Crystal record: Sr3YO (Pm-3m)

Sr3YO was derived from Sr3InO (Pm-3m; itself a constructed crystal) by replacing In by Y.

Method
Structure relaxed by r2SCAN in our DFT code. Relaxed separately: the hybrid HSE06 (our DFT code), PBEsol (our DFT code) and the machine-learned potential SevenNet-l3i5.

Computing times, on virtual CPUs of a shared AMD EPYC server
Method | k-points | One run
r2SCAN (our DFT code) | 8×8×8 | 26 s on 1 CPU
r2SCAN (VASP) | 8×8×8 | not given
PBEsol (our DFT code) | 8×8×8 | 21 s on 1 CPU
r2SCAN (our DFT code, second run) | 8×8×8 | 19 s on 1 CPU
TM (VASP) | 8×8×8 | not given
HSE06 (our DFT code) | 8×8×8 | 55 s on 8 CPUs
SevenNet-l3i5 | n/a | under 1 s on 1 CPU
One run is the wall time to compute the 5-atom cell from scratch, at fixed geometry with those k-points, plus any analysis of its bands, orbitals and charges, which differs between methods.

A machine-learned potential finds that this structure, once disturbed, distorts and gains at least 99 meV per atom. HSE06 tends to make a metal's bands too wide and its moments too large, so a GGA is often nearer to measurement. The density of states is a broadened average over interpolated bands, and can be 20% or more from the value at the Fermi level itself.

Structure
data_Sr3YO
_symmetry_space_group_name_H-M 'Pm-3m'
_symmetry_Int_Tables_number 221
_cell_length_a 5.44
_cell_length_b 5.44
_cell_length_c 5.44
_cell_angle_alpha 90
_cell_angle_beta 90
_cell_angle_gamma 90
loop_
_atom_site_label
_atom_site_fract_x
_atom_site_fract_y
_atom_site_fract_z
O1 0.5 0.5 0.5
Sr1 0 0.5 0.5
Y1 0 0 0

Properties
Property | r2SCAN | HSE06 | PBEsol | SevenNet-l3i5
Formation energy (eV/atom) | −0.833 | −0.734 | −0.809 | −0.850
Volume per atom (Å³) | 32.20 | 32.73 | 30.39 | 31.94
Bulk modulus (GPa) | n/a | 30 | 31 | 30
Density of states at E_F (states/eV per atom) | 1.16 | 0.78 | 1.04 | n/a
Shear modulus (GPa) | n/a | 12 | 15 | 13
Highest phonon at Γ (cm⁻¹) | 177 | 175 | 177 | 132

It has no band gap in r2SCAN, and the states at the Fermi level are mainly Y d and Sr d. It has none in HSE06 either.

Stability
At 0 K, r2SCAN finds it unstable, with imaginary vibration at the zone centre (down to 51i cm⁻¹), though PBEsol finds no imaginary vibration at the zone centre.